Relaxed point defects in Na3GeTe3 (P21/c)

Each is one defect in a periodic cell, named by the atoms that it adds and removes. Nearby atoms may have rearranged, and its site needn't be the most stable one. Unless it was free, the lattice is the bulk crystal's, which may come from another functional.

One interstitial H atom (Ge12HNa36Te36, charge +1), loosely relaxed in r2SCAN+rVV10:
85
Lattice="0 -12.8314 0 -13.2744 0 -7.6153 0.0443 0 -15.324" pbc="T T T"
Ge -12.443 -0.023 -22.015
Na -12.179 -7.15 -20.682
Te -8.329 -3.874 -20.032
Te -9.275 -8.039 -19.751
Na -10.903 -1.951 -19.18
Na -11.223 -10.817 -18.844
Te -12.714 -4.822 -18.592
Te -8.49 -12.393 -18.412
Ge -5.76 -6.539 -18.241
Na -9.874 -5.659 -17.592
Na -7.958 -9.3 -17.246
Na -7.418 -2.937 -17.22
Na -5.487 -11.963 -16.865
Te -1.697 -2.536 -16.162
Ge -9.664 -0.116 -16.188
Te -10.491 -2.559 -16.138
Te -7.02 -6.058 -16.04
Te -2.535 -11.115 -15.824
Te -11.589 -11.287 -15.735
Na -4.319 -4.394 -15.463
Na -13.119 -4.428 -15.41
Na -4.571 -8.25 -15.235
Te -6.045 -1.548 -14.832
Te -10.628 -6.778 -14.57
Te -1.775 -6.808 -14.602
Ge -7.964 -12.701 -14.429
Te -7.1 -10.27 -14.441
Na -3.23 -0.793 -13.754
Na -12.11 -0.855 -13.705
Na -10.179 -9.885 -13.402
Na -9.654 -3.538 -13.358
Na -0.832 -3.529 -13.376
Na -7.726 -7.241 -13.043
Na -2.236 -9.947 -12.927
Ge -11.862 -6.291 -12.36
Ge -2.983 -6.285 -12.393
Te -3.922 -3.876 -12.368
Te -12.752 -3.865 -12.304
Te -9.19 -0.428 -12.233
Te -0.39 -0.357 -12.178
Te -4.832 -8.066 -12.03
Na -6.477 -1.991 -11.634
Na -6.789 -10.877 -11.345
Te -8.254 -4.888 -10.991
Te -12.823 -12.505 -10.699
Te -4.03 -12.413 -10.736
Te -9.339 -8.991 -10.55
Te -0.468 -8.968 -10.623
Ge -10.193 -6.539 -10.57
Ge -1.33 -6.527 -10.585
Na -5.429 -5.66 -9.936
Na -12.351 -9.427 -9.655
Na -11.921 -2.975 -9.454
Na -3.053 -2.929 -9.546
Na -3.625 -9.217 -9.444
Na -9.861 -12.335 -9.331
Na -1.172 -12.048 -9.155
Te -6.139 -2.5 -8.517
Ge -5.26 -0.08 -8.512
Te -2.582 -6.053 -8.384
Te -11.384 -6.007 -8.34
Te -7.181 -11.208 -8.14
Na -8.659 -4.382 -7.825
Na -8.833 -8.126 -7.601
Na -0.067 -8.41 -7.523
Te -1.742 -1.628 -7.085
Te -10.524 -1.624 -7.019
H -9.954 -10.82 -6.917
Te -6.124 -6.707 -6.915
Ge -3.595 -12.701 -6.706
Te -11.571 -10.341 -6.723
Te -2.674 -10.292 -6.749
Na -7.634 -0.802 -5.984
Na -5.798 -9.857 -5.743
Na -5.208 -3.522 -5.746
Na -3.311 -7.189 -5.361
Ge -7.446 -6.282 -4.734
Te -4.798 -0.37 -4.484
Te -0.474 -8.002 -4.344
Na -2.116 -2.04 -3.95
Na -2.296 -10.86 -3.695
Te -3.912 -4.827 -3.282
Te -4.898 -8.964 -2.944
Na -1.06 -5.672 -2.241
Ge -0.837 -0.129 -0.909

One interstitial H atom (Ge12HNa36Te36, charge -1), loosely relaxed in r2SCAN+rVV10:
85
Lattice="0 -12.8314 0 -13.2744 0 -7.6153 0.0443 0 -15.324" pbc="T T T"
Ge -11.989 -12.605 -21.462
Na -12.182 -7.237 -20.744
H -10.989 -12.494 -20.187
Te -8.324 -3.877 -20.044
Te -9.329 -7.927 -19.536
Na -10.973 -1.883 -19.245
Na -10.981 -10.592 -19.028
Te -12.712 -4.869 -18.67
Te -8.28 -12.469 -18.369
Ge -5.711 -6.531 -18.242
Na -9.841 -5.562 -17.502
Na -7.413 -2.898 -17.26
Na -7.885 -9.319 -17.227
Na -5.484 -12.103 -16.81
Te -10.545 -2.515 -16.201
Te -1.656 -2.544 -16.193
Ge -9.626 -0.099 -16.221
Te -6.913 -5.99 -16.028
Te -11.524 -11.208 -15.928
Te -2.654 -11.242 -15.928
Na -4.125 -4.475 -15.49
Na -13.09 -4.438 -15.49
Na -4.422 -8.574 -15.147
Te -6.183 -1.697 -14.712
Te -10.681 -6.838 -14.602
Te -1.816 -6.846 -14.594
Ge -7.998 -12.726 -14.391
Te -7.095 -10.303 -14.432
Na -3.302 -0.803 -13.961
Na -12.125 -0.706 -13.695
Na -1.403 -10.004 -13.423
Na -10.203 -9.939 -13.426
Na -0.835 -3.469 -13.419
Na -9.643 -3.442 -13.402
Na -7.756 -7.234 -13.111
Ge -11.888 -6.28 -12.389
Ge -3.038 -6.312 -12.393
Te -3.929 -3.891 -12.365
Te -12.747 -3.849 -12.402
Te -0.682 -0.407 -12.259
Te -9.254 -0.326 -12.191
Te -4.923 -8.023 -11.965
Na -6.53 -1.982 -11.557
Na -6.815 -10.86 -11.326
Te -8.29 -4.882 -11.049
Te -4.094 -12.502 -10.769
Te -12.907 -12.519 -10.713
Te -9.376 -8.975 -10.598
Te -0.478 -8.985 -10.618
Ge -10.221 -6.535 -10.592
Ge -1.349 -6.548 -10.617
Na -5.466 -5.646 -9.884
Na -12.499 -9.481 -9.751
Na -3.541 -9.412 -9.62
Na -3.036 -2.902 -9.567
Na -11.985 -2.831 -9.59
Na -1.104 -12.141 -9.281
Na -10.132 -12.071 -9.133
Te -6.115 -2.582 -8.482
Ge -5.295 -0.129 -8.539
Te -11.41 -5.984 -8.375
Te -2.541 -6.01 -8.391
Te -7.207 -11.266 -8.163
Na -8.711 -4.427 -7.829
Na -0.149 -8.385 -7.53
Na -9.076 -8.419 -7.443
Te -10.582 -1.709 -7.138
Te -1.722 -1.614 -7.077
Te -11.731 -10.117 -6.915
Te -6.321 -6.868 -6.94
Ge -3.608 -12.714 -6.761
Te -2.705 -10.296 -6.803
Na -7.76 -0.827 -6.082
Na -5.808 -9.95 -5.737
Na -5.248 -3.413 -5.668
Na -3.405 -7.213 -5.463
Ge -7.442 -6.284 -4.689
Te -4.863 -0.331 -4.553
Te -0.557 -7.925 -4.359
Na -2.037 -1.842 -3.856
Na -2.315 -10.875 -3.693
Te -3.871 -4.837 -3.375
Te -4.899 -8.965 -2.941
Na -1.041 -5.559 -2.207
Ge -0.608 -0.095 -0.624

One interstitial H atom (Ge12HNa36Te36, charge -3), loosely relaxed in r2SCAN+rVV10:
85
Lattice="0 -12.8314 0 -13.2744 0 -7.6153 0.0443 0 -15.324" pbc="T T T"
Ge -12.351 -12.646 -22.077
H -11.866 -4.878 -21.487
Na -12.243 -7.104 -20.417
Te -8.182 -3.788 -20.031
Te -9.328 -7.937 -19.479
Na -10.855 -2.141 -19.446
Na -11.23 -10.928 -18.976
Te -8.437 -12.389 -18.428
Ge -5.745 -6.485 -18.255
Te -12.667 -4.697 -18.161
Na -9.825 -5.636 -17.361
Na -7.551 -2.822 -17.189
Na -8.045 -9.374 -17.026
Na -5.578 -12.03 -16.866
Te -10.735 -2.694 -16.413
Ge -9.657 -0.26 -16.182
Te -1.536 -2.574 -16.121
Te -6.895 -5.93 -16.016
Te -2.673 -11.268 -15.874
Te -11.534 -11.267 -15.805
Na -4.194 -4.327 -15.385
Na -4.557 -8.237 -15.283
Na -13.182 -4.779 -15.168
Te -6.001 -1.616 -14.865
Te -10.769 -7.035 -14.637
Te -1.875 -6.697 -14.578
Ge -7.898 -12.646 -14.475
Te -6.906 -10.188 -14.21
Na -11.967 -0.883 -13.777
Na -3.191 -0.841 -13.705
Na -9.617 -3.525 -13.559
Na -1.45 -9.705 -13.53
Na -10.063 -10.102 -13.411
Na -0.724 -3.705 -13.275
Na -7.982 -7.29 -13.09
Te -5.122 -8.1 -12.255
Ge -11.708 -6.42 -12.266
Ge -3.148 -6.324 -12.297
Te -12.627 -3.926 -12.28
Te -3.778 -3.741 -12.276
Te -0.248 -0.483 -12.265
Te -9.122 -0.487 -12.222
Na -6.426 -2.099 -11.665
Na -6.796 -10.861 -11.232
Te -8.287 -4.884 -11.135
Te -12.899 -12.502 -10.79
Te -4.031 -12.405 -10.772
Te -0.523 -9.108 -10.678
Te -9.373 -9.071 -10.609
Ge -1.305 -6.564 -10.623
Ge -10.182 -6.549 -10.298
Na -5.462 -5.677 -10.086
Na -3.606 -9.293 -9.77
Na -12.388 -9.514 -9.682
Na -11.744 -2.869 -9.541
Na -9.922 -12.025 -9.377
Na -2.817 -3.204 -9.446
Na -1.106 -12.033 -9.33
Te -5.956 -2.604 -8.488
Ge -5.185 -0.148 -8.546
Te -2.686 -6.26 -8.379
Te -7.1 -11.302 -8.12
Na -8.497 -4.347 -7.878
Te -11.332 -5.579 -7.704
Na -0.142 -8.62 -7.539
Na -9.176 -8.253 -7.471
Te -1.591 -1.563 -7.167
Te -10.41 -1.402 -7.199
Te -2.787 -10.242 -6.875
Te -6.328 -6.825 -6.94
Ge -3.51 -12.72 -6.762
Te -11.685 -10.163 -6.766
Na -7.597 -0.726 -5.939
Na -5.833 -9.851 -5.771
Na -5.147 -3.446 -5.659
Na -3.327 -7.222 -5.406
Ge -7.487 -6.262 -4.706
Te -4.646 -0.393 -4.5
Te -0.534 -7.925 -4.189
Na -1.91 -2.031 -3.958
Na -2.323 -10.78 -3.747
Te -3.804 -4.885 -3.325
Te -4.986 -8.962 -2.962
Na -0.859 -5.587 -2.078
Ge -0.8 -0.122 -0.917

One interstitial H atom (Ge12HNa36Te36, charge -2, atomic moments summing to 0.6 μB), loosely relaxed in r2SCAN+rVV10:
85
Lattice="0 -12.8314 0 -13.2744 0 -7.6153 0.0443 0 -15.324" pbc="T T T"
Ge -11.971 -12.635 -21.443
Na -12.177 -7.228 -20.79
H -10.93 -12.546 -20.17
Te -8.303 -3.87 -19.997
Te -9.343 -7.917 -19.515
Na -10.993 -1.904 -19.286
Na -10.99 -10.627 -19.064
Te -12.715 -4.873 -18.687
Te -8.233 -12.457 -18.331
Ge -5.707 -6.541 -18.249
Na -9.837 -5.546 -17.498
Na -7.866 -9.314 -17.221
Na -7.382 -2.891 -17.231
Na -5.478 -12.108 -16.789
Te -1.705 -2.577 -16.238
Te -10.53 -2.507 -16.202
Ge -9.611 -0.091 -16.207
Te -6.9 -6.003 -16.023
Te -11.521 -11.208 -15.933
Te -2.692 -11.235 -15.933
Na -4.114 -4.5 -15.497
Na -13.08 -4.418 -15.503
Na -4.39 -8.615 -15.146
Te -6.174 -1.693 -14.681
Te -10.694 -6.852 -14.619
Te -1.816 -6.873 -14.598
Ge -7.993 -12.721 -14.367
Te -7.111 -10.294 -14.41
Na -3.263 -0.798 -13.96
Na -12.132 -0.686 -13.699
Na -1.304 -10.102 -13.435
Na -10.238 -9.95 -13.407
Na -9.632 -3.408 -13.382
Na -0.821 -3.415 -13.442
Na -7.765 -7.255 -13.118
Ge -11.883 -6.27 -12.402
Ge -3.032 -6.324 -12.401
Te -3.937 -3.907 -12.388
Te -12.728 -3.833 -12.422
Te -9.235 -0.324 -12.165
Te -0.715 -0.478 -12.149
Te -4.929 -8.024 -11.962
Na -6.511 -1.995 -11.538
Na -6.845 -10.865 -11.295
Te -8.263 -4.899 -11.081
Te -12.937 -12.485 -10.81
Te -4.133 -12.496 -10.765
Te -9.392 -8.969 -10.601
Te -0.481 -8.996 -10.608
Ge -1.346 -6.559 -10.619
Ge -10.218 -6.521 -10.603
Na -5.456 -5.648 -9.875
Na -12.526 -9.478 -9.708
Na -3.539 -9.432 -9.65
Na -2.978 -2.84 -9.652
Na -12.018 -2.791 -9.591
Na -1.111 -12.185 -9.275
Na -10.209 -12.077 -9.079
Te -6.07 -2.607 -8.472
Ge -5.33 -0.127 -8.542
Te -2.53 -5.986 -8.394
Te -11.417 -5.924 -8.414
Te -7.251 -11.276 -8.128
Na -8.732 -4.342 -7.832
Na -0.168 -8.39 -7.52
Na -9.12 -8.377 -7.44
Te -10.503 -1.766 -7.202
Te -1.738 -1.615 -7.08
Te -11.674 -10.038 -6.878
Te -6.338 -6.862 -6.935
Ge -3.635 -12.72 -6.772
Te -2.734 -10.293 -6.818
Na -7.789 -0.848 -6.078
Na -5.817 -9.95 -5.737
Na -5.249 -3.409 -5.657
Na -3.407 -7.199 -5.462
Ge -7.452 -6.285 -4.672
Te -4.873 -0.331 -4.551
Te -0.553 -7.912 -4.354
Na -2.034 -1.825 -3.868
Na -2.326 -10.88 -3.69
Te -3.877 -4.832 -3.367
Te -4.898 -8.973 -2.943
Na -1.044 -5.529 -2.207
Ge -0.605 -0.103 -0.661

One interstitial H atom (Ge12HNa36Te36, atomic moments summing to 0.6 μB), loosely relaxed in r2SCAN+rVV10:
85
Lattice="0 -12.8314 0 -13.2744 0 -7.6153 0.0443 0 -15.324" pbc="T T T"
Ge -12.367 -12.789 -21.971
Na -12.136 -7.119 -20.708
Te -8.307 -3.865 -20.007
Te -9.254 -8.035 -19.786
Na -10.901 -1.947 -19.227
Na -11.243 -10.834 -18.832
Te -12.694 -4.823 -18.631
Te -8.483 -12.39 -18.411
Ge -5.725 -6.547 -18.235
Na -9.841 -5.66 -17.617
Na -7.956 -9.3 -17.277
Na -7.406 -2.94 -17.211
Na -5.496 -11.977 -16.881
Te -10.482 -2.556 -16.155
Te -1.761 -2.576 -16.23
Ge -9.665 -0.111 -16.188
Te -7.01 -6.087 -16.031
Te -2.613 -11.155 -15.814
Te -11.603 -11.299 -15.714
Na -13.079 -4.413 -15.453
Na -4.307 -4.434 -15.424
Na -4.541 -8.334 -15.248
Te -6.049 -1.551 -14.825
Te -10.643 -6.789 -14.591
Te -1.758 -6.844 -14.601
Te -7.128 -10.266 -14.452
Ge -7.971 -12.704 -14.42
Na -3.199 -0.802 -13.777
Na -12.097 -0.836 -13.659
Na -10.208 -9.887 -13.385
Na -9.647 -3.532 -13.368
Na -0.788 -3.488 -13.448
Na -7.726 -7.259 -13.058
Na -2.157 -10.023 -12.944
Ge -11.862 -6.287 -12.372
Ge -2.965 -6.303 -12.397
Te -3.892 -3.886 -12.359
Te -12.746 -3.86 -12.34
Te -9.168 -0.43 -12.204
Te -0.417 -0.393 -12.134
Te -4.817 -8.082 -12.027
Na -6.452 -2.003 -11.63
Na -6.825 -10.881 -11.338
Te -8.239 -4.904 -11.016
Te -12.882 -12.489 -10.706
Te -4.06 -12.424 -10.749
Te -0.464 -8.971 -10.613
Ge -10.196 -6.53 -10.579
Ge -1.309 -6.526 -10.591
Te -9.373 -8.994 -10.547
Na -5.418 -5.652 -9.923
Na -12.407 -9.437 -9.588
Na -3.038 -2.891 -9.56
Na -11.989 -2.921 -9.473
Na -3.596 -9.228 -9.446
Na -9.948 -12.325 -9.292
Na -1.174 -12.081 -9.19
Te -6.104 -2.531 -8.512
Ge -5.278 -0.091 -8.522
Te -11.396 -5.957 -8.373
Te -2.55 -6.034 -8.384
Te -7.213 -11.244 -8.129
Na -8.689 -4.333 -7.826
Na -8.872 -8.129 -7.598
Na -0.092 -8.408 -7.516
Te -10.489 -1.701 -7.076
Te -1.732 -1.618 -7.09
H -10 -10.764 -6.884
Te -6.114 -6.692 -6.911
Ge -3.606 -12.705 -6.722
Te -2.687 -10.294 -6.743
Te -11.553 -10.116 -6.638
Na -7.664 -0.852 -6
Na -5.821 -9.841 -5.765
Na -5.213 -3.519 -5.714
Na -3.302 -7.166 -5.33
Ge -7.423 -6.275 -4.71
Te -4.816 -0.388 -4.505
Te -0.469 -7.997 -4.328
Na -2.089 -2.001 -3.956
Na -2.332 -10.881 -3.663
Te -3.895 -4.801 -3.22
Te -4.899 -8.989 -2.964
Na -1.05 -5.641 -2.219
Ge -0.828 -0.152 -0.839
